Relaxed structures from a DFT study of SiC adsorbed on Al/Rh-terminated RhAl(110)

They can include metastable forms and reference structures, such as a clean host or a free molecule. Learned potentials proposed many of the starting structures, and made any amorphous part.

A slab (Al32CRh32Si), relaxed in rev-vdW-DF2 with the first 32 atoms held:
66
Lattice="10.3569 0 0 -3.4523 9.7646 0 0 0 22.5" pbc="T T F"
Rh 0.863 1.221 6
Al 3.452 1.221 6
Rh 6.042 1.221 6
Al 8.631 1.221 6
Al 0 3.662 6
Rh 2.589 3.662 6
Al 5.178 3.662 6
Rh 7.768 3.662 6
Rh -0.863 6.103 6
Al 1.726 6.103 6
Rh 4.315 6.103 6
Al 6.905 6.103 6
Al -1.726 8.544 6
Rh 0.863 8.544 6
Al 3.452 8.544 6
Rh 6.042 8.544 6
Al 0 0 8.114
Rh 2.589 0 8.114
Al 5.178 0 8.114
Rh 7.768 0 8.114
Rh -0.863 2.441 8.114
Al 1.726 2.441 8.114
Rh 4.315 2.441 8.114
Al 6.905 2.441 8.114
Al -1.726 4.882 8.114
Rh 0.863 4.882 8.114
Al 3.452 4.882 8.114
Rh 6.042 4.882 8.114
Rh -2.589 7.324 8.114
Al 0 7.324 8.114
Rh 2.589 7.324 8.114
Al 5.179 7.324 8.114
Rh 0.847 1.225 10.211
Al 3.459 1.213 10.243
Rh 6.05 1.216 10.188
Rh 2.591 3.663 10.177
Al 5.175 3.651 10.223
Rh 7.781 3.655 10.203
Rh -0.848 6.096 10.211
Al 1.735 6.117 10.218
Rh 4.308 6.113 10.175
Al 6.9 6.113 10.235
Rh 0.858 8.536 10.2
Al 3.451 8.556 10.249
Rh 6.037 8.552 10.194
Al 8.631 1.228 10.265
Al 0.002 3.651 10.25
Al -1.721 8.533 10.252
Rh 4.337 2.432 12.245
Rh 0.955 4.823 12.247
Rh 5.981 4.874 12.219
Rh 2.575 7.326 12.232
Rh 7.776 0.023 12.269
Al 8.475 4.927 12.341
Rh 7.691 7.378 12.258
Rh -0.857 9.744 12.253
Al 5.178 0.006 12.444
Al 1.803 2.406 12.433
Rh -0.802 2.49 12.373
Al 3.46 4.857 12.419
Al 5.139 7.325 12.424
Al -0.008 0.03 12.458
Al 6.912 2.447 12.457
Al -0.027 7.318 12.611
C -0.489 5.681 13.661
Si -0.358 3.976 14.263

A slab (Al32CRh32Si), relaxed in rev-vdW-DF2 with the first 32 atoms held:
66
Lattice="10.3569 0 0 -3.4523 9.7646 0 0 0 22.5" pbc="T T F"
Rh 0.863 1.221 6
Al 3.452 1.221 6
Rh 6.042 1.221 6
Al 8.631 1.221 6
Al 0 3.662 6
Rh 2.589 3.662 6
Al 5.178 3.662 6
Rh 7.768 3.662 6
Rh -0.863 6.103 6
Al 1.726 6.103 6
Rh 4.315 6.103 6
Al 6.905 6.103 6
Al -1.726 8.544 6
Rh 0.863 8.544 6
Al 3.452 8.544 6
Rh 6.042 8.544 6
Al 0 0 8.114
Rh 2.589 0 8.114
Al 5.178 0 8.114
Rh 7.768 0 8.114
Rh -0.863 2.441 8.114
Al 1.726 2.441 8.114
Rh 4.315 2.441 8.114
Al 6.905 2.441 8.114
Al -1.726 4.882 8.114
Rh 0.863 4.882 8.114
Al 3.452 4.882 8.114
Rh 6.042 4.882 8.114
Rh -2.589 7.324 8.114
Al 0 7.324 8.114
Rh 2.589 7.324 8.114
Al 5.179 7.324 8.114
Rh 0.848 1.227 10.211
Al 3.457 1.211 10.235
Rh 6.049 1.21 10.174
Al 8.622 1.206 10.218
Rh 2.576 3.669 10.203
Al 5.183 3.672 10.223
Rh 7.766 3.66 10.176
Rh -0.847 6.099 10.211
Rh 4.307 6.107 10.188
Al 6.898 6.11 10.243
Rh 0.867 8.537 10.194
Al 3.454 8.531 10.249
Rh 6.046 8.552 10.2
Al -0.002 3.673 10.25
Al 1.726 6.096 10.265
Al -1.731 8.555 10.252
Rh 4.378 2.448 12.218
Rh 9.404 2.499 12.247
Rh 6.02 4.892 12.245
Rh 4.33 9.762 12.232
Al 1.884 2.397 12.341
Rh -2.596 7.344 12.252
Rh 2.58 7.301 12.268
Rh -0.787 9.711 12.258
Al 6.898 2.466 12.419
Rh 0.802 4.834 12.373
Al 8.555 4.917 12.433
Al 5.179 7.317 12.445
Al 1.765 9.763 12.424
Al 3.446 4.876 12.456
Al 0.008 7.294 12.458
Al 0.027 0.004 12.611
C 0.491 1.642 13.66
Si 0.36 3.346 14.263

A slab (Al32CRh32Si), relaxed in rev-vdW-DF2 with the first 32 atoms held:
66
Lattice="10.3569 0 0 -3.4523 9.7646 0 0 0 22.5" pbc="T T F"
Rh 0.863 1.221 6
Al 3.452 1.221 6
Rh 6.042 1.221 6
Al 8.631 1.221 6
Al 0 3.662 6
Rh 2.589 3.662 6
Al 5.178 3.662 6
Rh 7.768 3.662 6
Rh -0.863 6.103 6
Al 1.726 6.103 6
Rh 4.315 6.103 6
Al 6.905 6.103 6
Al -1.726 8.544 6
Rh 0.863 8.544 6
Al 3.452 8.544 6
Rh 6.042 8.544 6
Al 0 0 8.114
Rh 2.589 0 8.114
Al 5.178 0 8.114
Rh 7.768 0 8.114
Rh -0.863 2.441 8.114
Al 1.726 2.441 8.114
Rh 4.315 2.441 8.114
Al 6.905 2.441 8.114
Al -1.726 4.882 8.114
Rh 0.863 4.882 8.114
Al 3.452 4.882 8.114
Rh 6.042 4.882 8.114
Rh -2.589 7.324 8.114
Al 0 7.324 8.114
Rh 2.589 7.324 8.114
Al 5.179 7.324 8.114
Rh 0.871 1.215 10.193
Rh 6.036 1.221 10.193
Al 8.633 1.227 10.243
Al -0.005 3.657 10.243
Rh 2.587 3.663 10.187
Al 5.178 3.669 10.244
Rh 7.766 3.663 10.186
Rh -0.865 6.108 10.193
Al 1.723 6.097 10.244
Rh 4.291 6.12 10.202
Al 6.898 6.101 10.244
Rh 0.867 8.541 10.214
Al 3.457 8.55 10.244
Rh 6.039 8.546 10.187
Al 3.454 1.227 10.251
Al -1.732 8.541 10.251
Rh 7.785 0.011 12.24
Rh 0.859 4.862 12.24
Rh 6.032 4.889 12.249
Rh 2.506 0.058 12.308
Rh 9.486 2.447 12.253
Rh 4.304 2.467 12.254
Rh 2.593 7.321 12.316
Rh 7.739 7.326 12.254
Al 5.225 0.109 12.407
Al 3.459 4.887 12.437
Al -0.087 7.244 12.408
Al 5.176 7.316 12.438
Al 10.329 0.016 12.454
Al 1.701 2.462 12.454
Al 6.91 2.469 12.451
Al 8.606 4.868 12.451
C 1.354 8.197 13.585
Si 0.059 9.114 14.408

A slab (Al32CRh32Si), relaxed in rev-vdW-DF2 with the first 32 atoms held:
66
Lattice="10.3569 0 0 -3.4523 9.7646 0 0 0 22.5" pbc="T T F"
Rh 0.863 1.221 6
Al 3.452 1.221 6
Rh 6.042 1.221 6
Al 8.631 1.221 6
Al 0 3.662 6
Rh 2.589 3.662 6
Al 5.178 3.662 6
Rh 7.768 3.662 6
Rh -0.863 6.103 6
Al 1.726 6.103 6
Rh 4.315 6.103 6
Al 6.905 6.103 6
Al -1.726 8.544 6
Rh 0.863 8.544 6
Al 3.452 8.544 6
Rh 6.042 8.544 6
Al 0 0 8.114
Rh 2.589 0 8.114
Al 5.178 0 8.114
Rh 7.768 0 8.114
Rh -0.863 2.441 8.114
Al 1.726 2.441 8.114
Rh 4.315 2.441 8.114
Al 6.905 2.441 8.114
Al -1.726 4.882 8.114
Rh 0.863 4.882 8.114
Al 3.452 4.882 8.114
Rh 6.042 4.882 8.114
Rh -2.589 7.324 8.114
Al 0 7.324 8.114
Rh 2.589 7.324 8.114
Al 5.179 7.324 8.114
Rh 0.858 1.222 10.194
Al 3.454 1.227 10.243
Rh 6.049 1.215 10.193
Al -0.001 3.669 10.245
Rh 2.587 3.663 10.186
Al 5.173 3.657 10.243
Rh 7.765 3.663 10.187
Rh -0.887 6.12 10.202
Al 1.719 6.101 10.244
Rh 4.313 6.108 10.194
Al 6.901 6.096 10.244
Rh 0.86 8.545 10.187
Rh 6.045 8.541 10.215
Al -1.721 8.55 10.245
Al 8.632 1.226 10.251
Al 3.446 8.541 10.251
Rh 2.607 0.011 12.241
Rh 0.854 4.889 12.249
Rh 6.037 4.863 12.241
Rh 7.682 0.057 12.308
Rh 4.306 2.447 12.253
Rh 9.481 2.467 12.255
Rh -2.586 7.32 12.316
Rh 2.56 7.325 12.255
Al 0.046 0.108 12.407
Al -1.72 4.887 12.437
Al 5.091 7.243 12.408
Al -0.003 7.316 12.438
Al 5.149 0.015 12.454
Al 1.73 2.468 12.451
Al 6.879 2.461 12.453
Al 3.428 4.868 12.451
C 6.534 8.197 13.587
Si 5.238 9.114 14.406

A slab (Al32CRh32Si), relaxed in rev-vdW-DF2 with the first 32 atoms held:
66
Lattice="10.3569 0 0 -3.4523 9.7646 0 0 0 22.5" pbc="T T F"
Rh 0.863 1.221 6
Al 3.452 1.221 6
Rh 6.042 1.221 6
Al 8.631 1.221 6
Al 0 3.662 6
Rh 2.589 3.662 6
Al 5.178 3.662 6
Rh 7.768 3.662 6
Rh -0.863 6.103 6
Al 1.726 6.103 6
Rh 4.315 6.103 6
Al 6.905 6.103 6
Al -1.726 8.544 6
Rh 0.863 8.544 6
Al 3.452 8.544 6
Rh 6.042 8.544 6
Al 0 0 8.114
Rh 2.589 0 8.114
Al 5.178 0 8.114
Rh 7.768 0 8.114
Rh -0.863 2.441 8.114
Al 1.726 2.441 8.114
Rh 4.315 2.441 8.114
Al 6.905 2.441 8.114
Al -1.726 4.882 8.114
Rh 0.863 4.882 8.114
Al 3.452 4.882 8.114
Rh 6.042 4.882 8.114
Rh -2.589 7.324 8.114
Al 0 7.324 8.114
Rh 2.589 7.324 8.114
Al 5.179 7.324 8.114
Rh 0.877 1.207 10.178
Rh 6.025 1.234 10.176
Al 8.635 1.215 10.222
Al 0.014 3.652 10.239
Rh 2.607 3.654 10.178
Al 5.184 3.671 10.245
Rh 7.768 3.655 10.195
Rh -0.856 6.105 10.194
Al 1.732 6.101 10.222
Rh 4.333 6.109 10.226
Al -1.733 8.535 10.245
Rh 6.041 8.525 10.226
Rh 0.845 8.556 10.176
Al 3.44 8.553 10.245
Al 3.453 1.22 10.254
Al 6.91 6.099 10.263
Rh 7.733 0.072 12.23
Rh -0.83 2.393 12.231
Rh 0.919 4.867 12.231
Rh 2.51 7.332 12.23
Rh 4.339 2.473 12.256
Rh 6.145 4.897 12.338
Rh 7.789 7.221 12.338
Rh -0.885 9.732 12.256
Al 5.164 0.01 12.406
Al 1.745 2.428 12.409
Al -1.596 4.79 12.429
Al 3.493 4.918 12.435
Al 6.884 9.714 12.435
Al 6.93 2.48 12.476
Al -0.028 7.287 12.476
Al 4.949 7.485 12.608
C 6.224 6.587 13.701
Si 7.495 5.682 14.545
